Relaxed structures: R-3m LaCuO2(01-12) on Cmcm TlI(111)

6 cells of LaCuO2(01-12) on 3 of TlI(111), with [2-201] along [10-1]; the film is strained by +2.9% and −3.2% in the plane and +0.2% along its normal. The learned potential PET-MAD placed the film on the substrate, for up to three pairs of terminations. DFT then relaxed up to 6 Å on each side of the interface, with the rest of the substrate held and the rest of the film rigid, and the same atoms of each slab alone.

The interface (36 Cu, 36 I, 36 La, 72 O and 36 Tl atoms), relaxed in r2SCAN+rVV10:
216
Lattice="1.5454 6.7751 0 -18.9267 6.7751 0 0 0 50.4" pbc="T T F"
I -12.276 4.44 7.116
I -5.452 4.44 7.116
I -17.554 11.215 7.116
Tl -17.949 7.797 7.155
Tl -11.125 7.797 7.155
Tl -4.301 7.797 7.155
I -2.209 1.631 7.897
I -14.312 8.406 7.897
I -7.488 8.406 7.897
Tl -8.529 5.061 8.004
Tl -1.705 5.061 8.004
Tl -13.808 11.836 8.004
Tl -4.359 3.787 10.279
Tl -16.462 10.562 10.279
Tl -9.638 10.562 10.279
I -17.616 7.258 10.449
I -10.792 7.258 10.449
I -3.968 7.258 10.449
I -7.498 4.515 11.185
I -0.674 4.515 11.185
I -12.776 11.29 11.185
Tl -1.855 1.218 11.296
Tl -13.958 7.994 11.296
Tl -7.134 7.994 11.296
Tl -16.468 6.563 13.693
Tl -9.644 6.563 13.693
Tl -2.82 6.563 13.693
I -3.968 3.261 13.796
I -16.07 10.036 13.796
I -9.246 10.036 13.796
I -0.669 0.501 14.553
I -12.771 7.276 14.553
I -5.947 7.276 14.553
Tl -7.095 3.974 14.656
Tl -0.271 3.974 14.656
Tl -12.374 10.749 14.656
Tl -2.819 2.548 17.022
Tl -14.922 9.323 17.022
Tl -8.098 9.323 17.022
I -16.07 6.021 17.125
I -9.246 6.021 17.125
I -2.422 6.021 17.125
I -5.947 3.261 17.882
I -18.05 10.037 17.882
I -11.226 10.037 17.882
Tl -12.374 6.735 17.985
Tl -5.55 6.735 17.985
Tl 1.274 6.735 17.985
Tl -1.418 5.064 20.367
Tl -14.956 5.403 20.365
I -2.423 1.744 20.472
Tl -8.209 5.563 20.497
I -14.455 8.85 20.464
I -7.647 8.975 20.535
I -4.527 5.729 21.084
I -11.328 6.324 21.143
I -16.546 12.804 21.113
Tl -5.669 2.374 21.183
Tl -10.81 9.739 21.238
Tl -17.558 9.482 21.28
Tl -1.333 0.794 23.497
I -0.925 4.179 23.842
I -13.029 11.091 24.045
I -7.025 6.774 24.172
Tl -13.388 7.479 24.251
I -2.939 7.905 24.329
Tl -7.47 3.175 24.378
Tl -9.957 8.181 24.373
Tl -4.1 4.66 24.545
Tl -16.047 12.354 24.508
I -10.504 4.553 24.591
I -16.526 8.724 24.562
O -13.13 6.823 26.766
O -9.544 7.996 26.814
O -5.803 9.255 26.809
O -3.666 3.63 27.022
O -15.298 12.398 26.972
O 0.096 4.637 27.292
La -13.07 11.824 27.438
La -5.13 1.84 27.523
La -1.455 2.935 27.482
Cu -7.974 4.006 27.505
La -10.949 6.177 27.476
La -7.291 7.474 27.473
Cu -13.738 8.351 27.487
Cu -10.201 9.518 27.512
La -16.717 10.564 27.502
Cu -4.36 5.17 27.587
Cu -17.546 7.153 27.604
Cu -0.62 6.216 27.679
O -8.652 5.544 28.123
O -5.059 6.731 28.105
O -1.368 7.8 28.081
O -18.219 8.733 28.135
O -14.404 9.886 28.132
O -10.832 11.079 28.135
O -10.972 6.331 29.837
O -13.097 11.967 29.819
O -5.151 1.851 29.902
O -1.506 2.946 29.862
O -7.3 7.513 29.857
O -16.736 10.784 29.863
La -2.912 1.054 30.515
Cu -5.825 3.384 30.542
La -12.412 4.473 30.536
Cu -2.18 4.476 30.521
La -8.726 5.63 30.534
Cu -15.307 6.714 30.502
La -5.062 6.767 30.54
Cu -11.623 7.864 30.504
La -18.197 8.943 30.535
Cu -7.966 9.034 30.523
La -14.509 10.084 30.532
Cu -17.406 12.335 30.506
O -0.696 0.308 31.195
O -10.168 3.778 31.194
O -6.499 4.909 31.189
O -2.844 6.004 31.186
O -15.953 8.231 31.203
O -12.272 9.38 31.202
O -2.976 1.21 32.97
O -12.439 4.597 32.97
O -8.769 5.726 32.97
O -5.1 6.856 32.97
O -18.233 9.114 32.97
O -14.563 10.243 32.97
La -0.734 0.491 33.633
Cu -3.632 2.748 33.633
La -10.197 3.878 33.633
Cu 0.038 3.877 33.633
La -6.527 5.007 33.633
Cu -13.095 6.136 33.633
La -2.858 6.136 33.633
Cu -9.426 7.265 33.633
La -15.991 8.395 33.633
Cu -5.756 8.394 33.633
La -12.321 9.524 33.633
Cu -15.219 11.782 33.633
O -7.955 3.159 34.296
O -4.285 4.289 34.296
O -0.616 5.418 34.296
O -17.419 6.547 34.296
O -13.749 7.676 34.296
O -10.079 8.805 34.296
O -0.715 0.643 36.064
O -10.179 4.031 36.064
O -6.509 5.16 36.064
O -2.84 6.289 36.064
O -15.972 8.548 36.064
O -12.303 9.677 36.064
Cu -1.372 2.182 36.728
La -7.937 3.312 36.727
La -4.267 4.441 36.727
Cu -10.835 5.569 36.728
La -0.597 5.57 36.727
La -17.4 6.699 36.727
Cu -7.165 6.699 36.728
La -13.73 7.828 36.727
Cu -3.496 7.828 36.728
La -10.061 8.958 36.727
Cu -16.629 10.086 36.728
Cu -12.959 11.215 36.728
O -5.695 2.593 37.39
O -2.025 3.722 37.39
O -15.158 5.981 37.39
O -11.489 7.11 37.39
O -7.819 8.239 37.39
O -17.282 11.627 37.39
O -7.95 3.407 39.148
O -4.281 4.536 39.148
O -0.611 5.665 39.148
O -17.414 6.794 39.148
O -13.744 7.923 39.148
O -10.075 9.053 39.148
La -5.731 2.708 39.823
La -2.061 3.837 39.823
Cu -8.615 4.942 39.803
La -15.194 6.096 39.823
Cu -4.945 6.071 39.803
La -11.525 7.225 39.823
Cu -1.275 7.2 39.803
Cu -18.078 8.329 39.803
La -7.855 8.354 39.823
Cu -14.408 9.458 39.803
Cu -10.739 10.588 39.803
La -17.319 11.742 39.823
O -3.489 1.956 40.473
O 0.18 3.085 40.473
O -12.952 5.343 40.473
O -9.283 6.472 40.473
O -5.613 7.602 40.473
O -15.077 10.989 40.473
O -5.734 2.772 42.218
O -2.064 3.901 42.218
O -15.197 6.159 42.218
O -11.528 7.288 42.218
O -7.858 8.418 42.218
O -17.322 11.805 42.218
Cu -6.429 4.343 42.727
Cu -2.759 5.472 42.727
Cu 0.911 6.601 42.727
Cu -15.892 7.731 42.727
Cu -12.222 8.86 42.727
Cu -8.553 9.989 42.727
La -3.475 1.954 42.82
La 0.194 3.083 42.82
La -12.938 5.341 42.82
La -9.269 6.47 42.82
La -5.599 7.599 42.82
La -15.063 10.987 42.82
O -1.295 1.373 43.309
O -10.758 4.761 43.309
O -7.089 5.89 43.309
O -3.419 7.019 43.309
O -16.552 9.277 43.309
O -12.883 10.406 43.309

The strained slab of R-3m LaCuO2(01-12) alone (36 Cu, 36 La and 72 O atoms), relaxed in r2SCAN+rVV10:
144
Lattice="1.5454 6.7751 0 -18.9267 6.7751 0 0 0 30.24" pbc="T T F"
O -3.675 3.464 6.949
O -0.002 4.594 6.948
O -13.136 6.852 6.947
O -5.796 9.11 6.949
O -15.262 12.498 6.95
O -9.468 7.982 6.95
La -1.494 2.889 7.478
Cu -7.998 3.882 7.533
Cu -4.333 5.01 7.535
Cu -0.658 6.141 7.534
La -10.956 6.273 7.476
Cu -17.466 7.268 7.535
La -7.287 7.404 7.478
Cu -13.792 8.399 7.533
La -3.616 8.529 7.475
Cu -10.126 9.528 7.535
La -16.749 10.787 7.475
La -13.081 11.922 7.477
O -8.689 5.449 8.05
O -5.022 6.577 8.052
O -1.348 7.707 8.051
O -18.155 8.836 8.052
O -14.482 9.966 8.051
O -10.815 11.095 8.052
O -1.489 2.898 9.827
O -10.95 6.286 9.824
O -7.283 7.414 9.826
O -3.611 8.544 9.823
O -16.744 10.802 9.823
O -13.076 11.932 9.826
Cu -5.823 3.297 10.481
Cu -2.157 4.426 10.484
La -8.709 5.524 10.471
Cu -15.289 6.684 10.483
La -5.041 6.658 10.473
Cu -11.617 7.814 10.482
La -1.37 7.783 10.471
La -18.174 8.914 10.472
Cu -7.951 8.942 10.484
La -14.503 10.042 10.471
La -10.835 11.174 10.472
Cu -17.412 12.33 10.481
O -0.692 0.304 11.141
O -10.157 3.692 11.142
O -6.485 4.821 11.141
O -2.818 5.951 11.142
O -15.95 8.209 11.142
O -12.28 9.338 11.141
O -2.959 1.143 12.911
O -12.422 4.531 12.911
O -8.753 5.66 12.911
O -5.083 6.789 12.911
O -18.216 9.048 12.911
O -14.546 10.177 12.911
La -0.717 0.424 13.575
Cu -3.615 2.682 13.575
La -10.18 3.812 13.575
Cu 0.055 3.811 13.575
La -6.511 4.941 13.575
Cu -13.078 6.069 13.575
La -2.841 6.07 13.575
Cu -9.409 7.199 13.575
La -15.974 8.328 13.575
Cu -5.739 8.328 13.575
La -12.304 9.458 13.575
Cu -15.203 11.715 13.575
O -7.938 3.093 14.237
O -4.269 4.222 14.237
O -0.599 5.351 14.237
O -17.402 6.481 14.237
O -13.732 7.61 14.237
O -10.062 8.739 14.237
O -0.699 0.577 16.006
O -10.162 3.965 16.006
O -6.492 5.094 16.006
O -2.823 6.223 16.006
O -15.956 8.481 16.006
O -12.286 9.611 16.006
Cu -1.355 2.115 16.669
La -7.92 3.245 16.669
La -4.25 4.375 16.669
Cu -10.818 5.503 16.669
La -0.581 5.504 16.669
La -17.383 6.633 16.669
Cu -7.148 6.632 16.669
La -13.714 7.762 16.669
Cu -3.479 7.761 16.669
La -10.044 8.891 16.669
Cu -16.612 10.02 16.669
Cu -12.942 11.149 16.669
O -5.678 2.527 17.332
O -2.008 3.656 17.332
O -15.141 5.914 17.332
O -11.472 7.043 17.332
O -7.802 8.173 17.332
O -17.265 11.56 17.332
O -7.934 3.34 19.09
O -4.264 4.469 19.09
O -0.594 5.599 19.09
O -17.397 6.728 19.09
O -13.727 7.857 19.09
O -10.058 8.986 19.09
Cu -8.598 4.875 19.745
Cu -4.928 6.004 19.745
Cu -1.259 7.134 19.745
Cu -18.061 8.263 19.745
Cu -14.392 9.392 19.745
Cu -10.722 10.521 19.745
La -5.714 2.642 19.765
La -2.045 3.771 19.765
La -15.178 6.029 19.765
La -11.508 7.158 19.765
La -7.838 8.287 19.765
La -17.302 11.675 19.765
O -3.472 1.889 20.415
O 0.197 3.018 20.415
O -12.936 5.277 20.415
O -9.266 6.406 20.415
O -5.596 7.535 20.415
O -15.06 10.923 20.415
O -5.717 2.705 22.16
O -2.048 3.834 22.16
O -15.181 6.093 22.16
O -11.511 7.222 22.16
O -7.841 8.351 22.16
O -17.305 11.739 22.16
Cu -6.412 4.277 22.669
Cu -2.742 5.406 22.669
Cu 0.927 6.535 22.669
Cu -15.875 7.664 22.669
Cu -12.206 8.793 22.669
Cu -8.536 9.923 22.669
La -3.458 1.887 22.762
La 0.211 3.016 22.762
La -12.922 5.275 22.762
La -9.252 6.404 22.762
La -5.583 7.533 22.762
La -15.046 10.921 22.762
O -1.278 1.306 23.251
O -10.742 4.694 23.251
O -7.072 5.823 23.251
O -3.402 6.952 23.251
O -16.535 9.211 23.251
O -12.866 10.34 23.251
